Relaxed surfaces of Ho2HgO4 (C2/m)

Miller indices refer to the conventional cell with roughly a = 6.4 Å, b = 3.7 Å, c = 8.9 Å, beta = 93.0°. A slab's termination, or an adsorbate's site, needn't be the most stable one. Unless it was free, the lattice is the bulk crystal's, which may come from another functional.

A (001) slab (2 Hg, 4 Ho and 8 O atoms), relaxed in r2SCAN:
14
Lattice="3.6529 0 0 -1.8265 3.1659 0 0 0 32.4799" pbc="T T F"
O 1.826 1.245 7.624
Ho 0 2.301 8.272
O 0 0.195 9.575
Hg 0 0.095 11.542
O 1.826 3.161 13.507
Ho 1.826 1.054 14.795
O 0 2.111 15.411
O 1.826 1.055 17.069
Ho 0 2.112 17.685
O 0 0.004 18.973
Hg 1.826 3.071 20.938
O 1.826 2.971 22.905
Ho 1.826 0.865 24.208
O 0 1.921 24.856
